Relaxed structures: R-3c Ni3C(10-14) on Fm-3m Li3Sb(110)

1 cell of Ni3C(10-14) on 1 of Li3Sb(110), with [1-210] along [1-10]; the film is strained by +1.5% and −3.5% in the plane and +0.8% along its normal. The learned potential PET-MAD placed the film on the substrate, for up to three pairs of terminations. DFT then relaxed up to 6 Å on each side of the interface, with the rest of the substrate held and the rest of the film rigid, and the same atoms of each slab alone.

The interface (10 C, 30 Li, 30 Ni and 10 Sb atoms), relaxed in r2SCAN+rVV10:
80
Lattice="4.6144 0 0 0 6.5257 0 0 0 48" pbc="T T F"
Li 0.006 1.407 7.204
Li 0.006 5.12 7.211
Sb 2.312 0.004 7.264
Li 2.314 3.261 7.534
Sb 0.001 3.265 9.438
Li 4.611 0 9.546
Li 2.308 1.572 9.565
Li 2.308 4.956 9.563
Sb 2.307 0 11.83
Li 0 1.631 11.83
Li 2.307 3.263 11.83
Li 0 4.894 11.83
Li 0 0 14.137
Li 2.307 1.631 14.137
Sb 0 3.263 14.137
Li 2.307 4.894 14.137
Sb 2.307 0 16.444
Li 0 1.631 16.444
Li 2.307 3.263 16.444
Li 0 4.894 16.444
Li 0 0 18.751
Li 2.307 1.631 18.751
Sb 0 3.263 18.751
Li 2.307 4.894 18.751
Sb 2.307 0 21.058
Li 0 1.631 21.058
Li 2.307 3.263 21.058
Li 0 4.894 21.058
Li 0 0 23.366
Li 2.307 1.631 23.366
Sb 0 3.263 23.366
Li 2.307 4.894 23.366
Li 4.612 1.618 25.577
Li 0.01 4.927 25.606
Sb 2.323 -0.001 25.684
Li 2.331 3.244 25.741
Li 0.232 0.085 27.835
Sb 4.611 3.296 27.813
Li 2.563 1.509 28.069
Li 2.237 4.781 28.113
Ni 0.821 1.861 29.696
Ni 4.178 5.045 29.656
C 2.423 1.239 30.266
Ni 3.269 2.845 30.259
C 2.571 4.545 30.322
Ni 1.679 6.11 30.302
Ni 3.96 0.514 31.078
Ni 1.054 3.808 31.151
Ni 1.741 1.538 32.005
Ni 3.241 4.815 32.041
C 0.162 0.877 32.76
Ni 3.97 2.514 32.76
C 0.196 4.139 32.797
Ni 1.001 5.782 32.79
Ni 3.23 0.223 33.602
Ni 1.739 3.462 33.614
Ni 0.928 1.221 34.459
Ni 4.046 4.491 34.477
C 2.488 0.556 35.278
Ni 3.327 2.186 35.281
C 2.486 3.818 35.278
Ni 1.648 5.449 35.28
Ni 0.933 3.154 36.099
Ni 4.041 6.417 36.1
Ni 1.723 0.905 36.954
Ni 3.252 4.167 36.954
C 0.173 0.228 37.781
Ni 3.968 1.864 37.76
C 0.188 3.49 37.781
Ni 1.005 5.127 37.76
Ni 1.765 2.85 38.559
Ni 3.211 6.112 38.559
Ni 0.965 0.554 39.467
Ni 4.014 3.817 39.468
Ni 3.286 1.547 40.222
Ni 1.691 4.81 40.222
C 2.483 3.176 40.334
C 2.494 6.439 40.336
Ni 0.906 2.502 40.842
Ni 4.074 5.767 40.842

The slab of Fm-3m Li3Sb(110) alone (30 Li and 10 Sb atoms), relaxed in r2SCAN+rVV10:
40
Lattice="4.6144 0 0 0 6.5257 0 0 0 34.56" pbc="T T F"
Sb 2.312 0.004 6.936
Li 0.006 1.407 6.876
Li 0.006 5.12 6.883
Li 2.314 3.261 7.206
Sb 0.001 3.265 9.11
Li 4.611 0 9.218
Li 2.308 1.572 9.237
Li 2.308 4.956 9.235
Sb 2.307 0 11.502
Li 0 1.631 11.502
Li 2.307 3.263 11.502
Li 0 4.894 11.502
Li 0 0 13.809
Li 2.307 1.631 13.809
Sb 0 3.263 13.809
Li 2.307 4.894 13.809
Sb 2.307 0 16.116
Li 0 1.631 16.116
Li 2.307 3.263 16.116
Li 0 4.894 16.116
Li 0 0 18.423
Li 2.307 1.631 18.423
Sb 0 3.263 18.423
Li 2.307 4.894 18.423
Sb 2.307 0 20.73
Li 0 1.631 20.73
Li 2.307 3.263 20.73
Li 0 4.894 20.73
Li 0 0 23.038
Li 2.307 1.631 23.038
Sb 0 3.263 23.038
Li 2.307 4.894 23.038
Li 4.61 1.697 25.293
Li 2.303 3.259 25.35
Li 4.611 4.831 25.301
Sb 2.304 0 25.436
Li 4.608 0.02 27.309
Sb 4.606 3.261 27.597
Li 2.295 1.856 27.684
Li 2.302 4.668 27.677

The strained slab of R-3c Ni3C(10-14) alone (10 C and 30 Ni atoms), relaxed in r2SCAN+rVV10:
40
Lattice="4.6144 0 0 0 6.5257 0 0 0 25.6" pbc="T T F"
Ni 0.924 1.905 7.223
Ni 4.065 5.166 7.223
C 2.495 1.232 7.72
C 2.494 4.495 7.72
Ni 3.285 2.861 7.882
Ni 1.704 6.124 7.882
Ni 4.024 0.597 8.607
Ni 0.964 3.86 8.608
Ni 1.786 1.541 9.525
Ni 3.201 4.804 9.525
C 0.202 0.92 10.295
Ni 3.977 2.541 10.329
C 0.171 4.183 10.296
Ni 1.01 5.804 10.329
Ni 3.264 0.232 11.117
Ni 1.724 3.494 11.117
Ni 0.941 1.244 11.992
Ni 4.045 4.507 11.993
C 2.494 0.57 12.794
Ni 3.333 2.201 12.797
C 2.493 3.833 12.794
Ni 1.654 5.464 12.796
Ni 0.939 3.168 13.615
Ni 4.047 6.432 13.615
Ni 1.729 0.919 14.47
Ni 3.258 4.181 14.47
C 0.18 0.243 15.297
Ni 3.975 1.879 15.276
C 0.194 3.505 15.297
Ni 1.011 5.142 15.276
Ni 1.772 2.864 16.075
Ni 3.217 6.126 16.075
Ni 0.971 0.568 16.983
Ni 4.021 3.831 16.984
Ni 3.293 1.562 17.738
Ni 1.697 4.824 17.737
C 2.489 3.191 17.85
C 2.5 6.453 17.852
Ni 0.913 2.516 18.358
Ni 4.08 5.782 18.357

The interface (10 C, 30 Li, 30 Ni and 10 Sb atoms), relaxed in r2SCAN+rVV10:
80
Lattice="4.6144 0 0 0 6.5257 0 0 0 48" pbc="T T F"
Li 0.006 1.407 7.1
Li 0.006 5.12 7.107
Sb 2.312 0.004 7.16
Li 2.314 3.261 7.43
Sb 0.001 3.265 9.334
Li 4.611 0 9.442
Li 2.308 1.572 9.461
Li 2.308 4.956 9.459
Sb 2.307 0 11.726
Li 0 1.631 11.726
Li 2.307 3.263 11.726
Li 0 4.894 11.726
Li 0 0 14.033
Li 2.307 1.631 14.033
Sb 0 3.263 14.033
Li 2.307 4.894 14.033
Sb 2.307 0 16.34
Li 0 1.631 16.34
Li 2.307 3.263 16.34
Li 0 4.894 16.34
Li 0 0 18.647
Li 2.307 1.631 18.647
Sb 0 3.263 18.647
Li 2.307 4.894 18.647
Sb 2.307 0 20.954
Li 0 1.631 20.954
Li 2.307 3.263 20.954
Li 0 4.894 20.954
Li 0 0 23.262
Li 2.307 1.631 23.262
Sb 0 3.263 23.262
Li 2.307 4.894 23.262
Sb 2.26 0.003 25.539
Li 0.009 1.587 25.466
Li 0.001 4.934 25.499
Li 2.335 3.106 25.789
Li 3.818 0.034 27.709
Sb 0.174 3.291 27.727
Li 1.436 0.934 28.316
Li 2.53 4.435 28.486
Ni 3.41 2.037 29.427
Ni 0.371 5.177 29.444
Ni 1.165 2.916 30.161
Ni 2.646 6.276 30.236
Ni 0.462 0.632 30.977
C 4.259 2.283 30.999
C 4.147 5.566 30.996
Ni 3.336 3.922 31.05
Ni 2.663 1.64 31.822
Ni 1.129 4.87 31.828
Ni 0.349 2.603 32.689
Ni 3.477 5.881 32.716
Ni 1.082 0.318 33.507
C 1.908 1.95 33.504
Ni 2.739 3.584 33.528
C 1.904 5.21 33.492
Ni 3.457 1.274 34.317
Ni 0.359 4.536 34.321
Ni 1.151 2.283 35.179
Ni 2.653 5.545 35.179
C 4.209 1.623 35.998
Ni 3.37 3.254 36
C 4.21 4.886 35.997
Ni 0.435 6.517 36.001
Ni 2.658 0.947 36.808
Ni 1.146 4.21 36.807
Ni 0.351 1.972 37.672
Ni 3.455 5.236 37.672
C 1.907 1.3 38.489
Ni 2.742 2.934 38.458
C 1.9 4.564 38.487
Ni 1.062 6.197 38.459
Ni 3.432 0.624 39.34
Ni 0.375 3.886 39.339
Ni 1.168 1.678 40.16
Ni 2.639 4.937 40.16
Ni 3.481 2.587 40.833
Ni 0.323 5.851 40.834
C 4.282 0.991 40.952
C 4.14 4.251 40.951

The strained slab of R-3c Ni3C(10-14) alone (10 C and 30 Ni atoms), relaxed in r2SCAN+rVV10:
40
Lattice="4.6144 0 0 0 6.5257 0 0 0 25.6" pbc="T T F"
Ni 3.132 1.902 7.085
Ni 0.634 5.166 7.084
Ni 1.112 2.979 7.8
Ni 2.656 6.24 7.8
C 4.206 2.27 8.457
C 4.177 5.533 8.458
Ni 0.448 0.648 8.557
Ni 3.32 3.911 8.558
Ni 2.641 1.598 9.425
Ni 1.127 4.862 9.424
Ni 0.3 2.591 10.232
Ni 3.468 5.854 10.233
Ni 1.042 0.313 11.082
C 1.861 1.957 11.059
Ni 2.725 3.576 11.081
C 1.907 5.22 11.059
Ni 3.423 1.267 11.878
Ni 0.344 4.53 11.877
Ni 1.133 2.279 12.737
Ni 2.634 5.542 12.737
C 4.19 1.62 13.556
Ni 3.351 3.251 13.558
C 4.191 4.883 13.555
Ni 0.416 6.514 13.559
Ni 2.639 0.944 14.366
Ni 1.127 4.207 14.366
Ni 0.332 1.969 15.229
Ni 3.436 5.233 15.23
C 1.888 1.297 16.047
Ni 2.723 2.931 16.016
C 1.881 4.561 16.045
Ni 1.043 6.194 16.017
Ni 3.413 0.62 16.898
Ni 0.356 3.883 16.897
Ni 1.149 1.674 17.718
Ni 2.62 4.934 17.718
Ni 3.462 2.583 18.391
Ni 0.304 5.847 18.392
C 4.264 0.988 18.51
C 4.121 4.248 18.509

The interface (10 C, 30 Li, 30 Ni and 10 Sb atoms), relaxed in r2SCAN+rVV10:
80
Lattice="4.6144 0 0 0 6.5257 0 0 0 48" pbc="T T F"
Li 0.006 1.407 6.895
Li 0.006 5.12 6.902
Sb 2.312 0.004 6.955
Li 2.314 3.261 7.225
Sb 0.001 3.265 9.129
Li 4.611 0 9.237
Li 2.308 1.572 9.256
Li 2.308 4.956 9.254
Sb 2.307 0 11.521
Li 0 1.631 11.521
Li 2.307 3.263 11.521
Li 0 4.894 11.521
Li 0 0 13.828
Li 2.307 1.631 13.828
Sb 0 3.263 13.828
Li 2.307 4.894 13.828
Sb 2.307 0 16.135
Li 0 1.631 16.135
Li 2.307 3.263 16.135
Li 0 4.894 16.135
Li 0 0 18.442
Li 2.307 1.631 18.442
Sb 0 3.263 18.442
Li 2.307 4.894 18.442
Sb 2.307 0 20.75
Li 0 1.631 20.75
Li 2.307 3.263 20.75
Li 0 4.894 20.75
Li 0 0 23.057
Li 2.307 1.631 23.057
Sb 0 3.263 23.057
Li 2.307 4.894 23.057
Sb 2.286 0.007 25.295
Li 2.345 3.221 25.324
Li 4.589 1.475 25.39
Li 4.591 5.047 25.359
Sb 4.597 3.277 27.397
Li 2.229 4.823 27.608
Li 2.236 1.609 27.703
Li 4.45 5.814 28.631
Ni 3.569 3.288 29.68
C 2.753 4.894 29.723
Ni 2.114 0.028 29.835
C 2.918 1.604 29.757
Ni 4.454 0.978 30.535
Ni 1.24 4.197 30.467
Ni 3.625 5.242 31.336
Ni 2.117 2.006 31.369
C 0.573 1.339 32.201
Ni 4.334 2.959 32.193
C 0.555 4.59 32.166
Ni 1.395 6.22 32.219
Ni 3.623 0.652 32.992
Ni 2.11 3.926 32.983
Ni 1.318 1.688 33.874
Ni 4.414 4.937 33.85
C 2.867 1.003 34.668
Ni 3.706 2.634 34.671
C 2.865 4.266 34.668
Ni 2.027 5.897 34.67
Ni 4.42 0.339 35.489
Ni 1.312 3.601 35.489
Ni 2.099 1.356 36.34
Ni 3.634 4.617 36.34
Ni 4.333 2.311 37.149
C 0.541 0.671 37.165
C 0.579 3.933 37.166
Ni 1.399 5.574 37.15
Ni 3.593 0.031 37.99
Ni 2.14 3.294 37.992
Ni 1.324 1.021 38.799
Ni 4.408 4.287 38.799
Ni 3.737 1.974 39.673
Ni 1.999 5.235 39.674
C 2.884 0.343 39.75
C 2.852 3.605 39.754
Ni 1.31 2.918 40.415
Ni 4.423 6.182 40.416
Ni 1.819 0.733 41.132
Ni 3.916 3.997 41.135

The strained slab of R-3c Ni3C(10-14) alone (10 C and 30 Ni atoms), relaxed in r2SCAN+rVV10:
40
Lattice="4.6144 0 0 0 6.5257 0 0 0 25.6" pbc="T T F"
C 2.932 1.638 7.103
C 2.796 4.9 7.103
Ni 2.151 0.039 7.229
Ni 3.578 3.301 7.229
Ni 4.425 0.936 7.881
Ni 1.304 4.197 7.882
Ni 2.093 1.99 8.723
Ni 3.636 5.254 8.722
C 0.55 1.322 9.545
C 0.564 4.584 9.545
Ni 4.339 2.953 9.583
Ni 1.389 6.216 9.583
Ni 3.615 0.643 10.368
Ni 2.113 3.906 10.368
Ni 1.307 1.667 11.237
Ni 4.421 4.93 11.238
C 2.865 0.996 12.044
Ni 3.704 2.627 12.047
C 2.863 4.259 12.044
Ni 2.025 5.89 12.046
Ni 4.418 0.332 12.865
Ni 1.31 3.594 12.865
Ni 2.097 1.349 13.716
Ni 3.632 4.61 13.716
C 0.539 0.664 14.541
Ni 4.331 2.304 14.525
C 0.576 3.926 14.542
Ni 1.397 5.567 14.526
Ni 3.591 0.024 15.366
Ni 2.138 3.287 15.368
Ni 1.322 1.014 16.175
Ni 4.406 4.28 16.175
Ni 3.734 1.967 17.049
Ni 1.997 5.228 17.05
C 2.882 0.336 17.126
C 2.849 3.598 17.13
Ni 1.308 2.911 17.791
Ni 4.421 6.175 17.792
Ni 1.817 0.726 18.508
Ni 3.914 3.99 18.511
